Relaxed surfaces of Pt6SnIn (Fm-3m)

Miller indices refer to the conventional cell with roughly a = 8.0 Å. A slab's termination, or an adsorbate's site, needn't be the most stable one. Unless it was free, the lattice is the bulk crystal's, which may come from another functional.

A (111) slab (3 In, 18 Pt and 3 Sn atoms), relaxed in r2SCAN with the first 8 atoms held:
24
Lattice="5.6825 0 0 -2.8413 4.9212 0 0 0 25.9394" pbc="T T F"
Pt 0 1.64 11.81
In 2.841 1.64 11.81
Pt -1.421 4.101 11.81
Pt 1.421 4.101 11.81
Pt 1.421 0.82 14.13
Pt 4.262 0.82 14.13
Sn 0 3.281 14.13
Pt 2.841 3.281 14.13
In 0 3.281 6.959
Pt 1.418 0.819 7.245
Pt 4.264 0.819 7.245
Pt 2.841 3.284 7.245
Sn 0 0 9.468
Pt -1.408 2.468 9.512
Pt 1.408 2.468 9.512
Pt 0 4.906 9.512
Pt 2.841 0.006 16.434
Pt 1.426 2.458 16.434
Pt 4.257 2.458 16.434
In 0 0 16.456
Pt 0 1.636 18.716
Pt -1.425 4.103 18.716
Pt 1.425 4.103 18.716
Sn 2.841 1.64 18.879

A (331) slab (6 In, 36 Pt and 6 Sn atoms), relaxed in r2SCAN with the first 24 atoms held:
48
Lattice="5.6825 0 0 2.8413 12.3847 0 0 0 26.3237" pbc="T T F"
Sn 2.841 4.563 10.857
Pt 5.683 4.563 10.857
Pt 4.262 10.755 10.857
Pt 7.103 10.755 10.857
In 2.841 0.652 11.779
Pt 5.683 0.652 11.779
Pt 4.262 6.844 11.779
Pt 7.103 6.844 11.779
Pt 1.421 2.933 12.701
Pt 4.262 2.933 12.701
Pt 2.841 9.126 12.701
Sn 5.683 9.126 12.701
Pt 2.841 5.215 13.623
In 5.683 5.215 13.623
Pt 4.262 11.407 13.623
Pt 7.103 11.407 13.623
Pt 2.841 1.304 14.545
Sn 5.683 1.304 14.545
Pt 4.262 7.496 14.545
Pt 7.103 7.496 14.545
Pt 1.421 3.585 15.466
Pt 4.262 3.585 15.466
In 2.841 9.777 15.466
Pt 5.683 9.777 15.466
Pt 1.43 1.788 7.479
Pt 4.253 1.788 7.479
In 5.683 4.181 7.854
Pt 2.841 4.032 8.172
Sn 2.841 12.348 9.021
Pt 1.437 6.22 9.084
Pt 4.245 6.22 9.084
Pt 5.683 12.377 9.089
In 2.841 8.542 9.759
Pt 1.403 2.33 10.032
Pt 4.279 2.33 10.032
Pt 5.683 8.486 10.002
Pt 5.683 5.843 16.344
Pt 4.278 12.032 16.282
Pt 7.087 12.032 16.282
Sn 2.841 5.845 16.446
Pt 5.683 1.953 17.225
Pt 4.249 8.096 17.267
Pt 7.116 8.096 17.267
In 2.841 2.101 17.403
Pt 2.841 10.288 18.173
Sn 5.683 10.202 18.309
Pt 1.413 0.162 18.827
Pt 4.269 0.162 18.827

A (110) slab (4 In, 24 Pt and 4 Sn atoms), relaxed in r2SCAN:
32
Lattice="5.6825 0 0 0 8.0363 0 0 0 25.705" pbc="T T F"
Pt 1.446 1.995 7.472
Pt 4.237 1.995 7.472
In 0 4.139 8.417
Sn 0 7.987 8.565
Pt 2.841 7.98 8.646
Pt 2.841 4.035 8.657
Pt 1.412 6.012 9.908
Pt 4.271 6.012 9.908
Pt 1.412 2.02 10.118
Pt 4.271 2.02 10.118
Pt 0 4.034 11.415
Sn 2.841 4.066 11.434
Pt 0 8.012 11.39
In 2.841 7.999 11.431
Pt 1.406 6.028 12.84
Pt 4.276 6.028 12.84
Pt 1.435 2.01 12.865
Pt 4.247 2.01 12.865
Sn 0 0.048 14.271
Pt 2.841 0.016 14.29
In 0 3.981 14.274
Pt 2.841 3.994 14.315
Pt 1.43 6.039 15.587
Pt 4.253 6.039 15.587
Pt 1.43 1.994 15.797
Pt 4.253 1.994 15.797
Pt 0 0.017 17.048
Pt 0 3.962 17.059
Sn 2.841 3.969 17.14
In 2.841 0.121 17.288
Pt 1.395 6.013 18.233
Pt 4.287 6.013 18.233

A (211) slab (7 In, 42 Pt and 7 Sn atoms), relaxed in r2SCAN with the first 24 atoms held:
56
Lattice="5.6825 0 0 0 13.9192 0 0 0 25.0026" pbc="T T F"
Sn 0 4.64 10.451
Pt 2.841 4.64 10.451
In 0 11.599 10.451
Pt 2.841 11.599 10.451
Pt 1.421 2.32 11.271
Pt 4.262 2.32 11.271
Pt 1.421 9.279 11.271
Pt 4.262 9.279 11.271
Pt 0 0 12.091
Sn 2.841 0 12.091
Pt 0 6.96 12.091
In 2.841 6.96 12.091
Pt 1.421 4.64 12.911
Pt 4.262 4.64 12.911
Pt 1.421 11.599 12.911
Pt 4.262 11.599 12.911
In 0 2.32 13.732
Pt 2.841 2.32 13.732
Sn 0 9.279 13.732
Pt 2.841 9.279 13.732
Pt 1.421 0 14.552
Pt 4.262 0 14.552
Pt 1.421 6.96 14.552
Pt 4.262 6.96 14.552
In 0 6.862 7.147
Sn 0 13.762 7.266
Pt 2.841 6.779 7.42
Pt 2.841 13.666 7.396
Pt 1.366 4.557 8.08
Pt 4.317 4.557 8.08
Pt 1.377 11.457 8.061
Pt 4.306 11.457 8.061
In 2.841 2.301 8.424
Sn 2.841 9.232 8.572
Pt 0 2.242 8.706
Pt 0 9.189 8.746
Pt 1.428 0.052 9.672
Pt 4.255 0.052 9.672
Pt 1.406 6.983 9.686
Pt 4.277 6.983 9.686
Pt 0 4.621 15.279
Sn 2.841 4.606 15.311
Pt 0 11.557 15.276
In 2.841 11.558 15.31
Pt 1.404 9.272 16.248
Pt 4.278 9.272 16.248
Pt 1.411 2.327 16.251
Pt 4.272 2.327 16.251
Pt 2.841 0.077 16.957
Pt 2.841 7.064 16.961
Sn 0 0.135 17.129
In 0 7.17 17.356
Pt 1.416 4.811 17.555
Pt 4.266 4.811 17.555
Pt 1.413 11.735 17.571
Pt 4.269 11.735 17.571
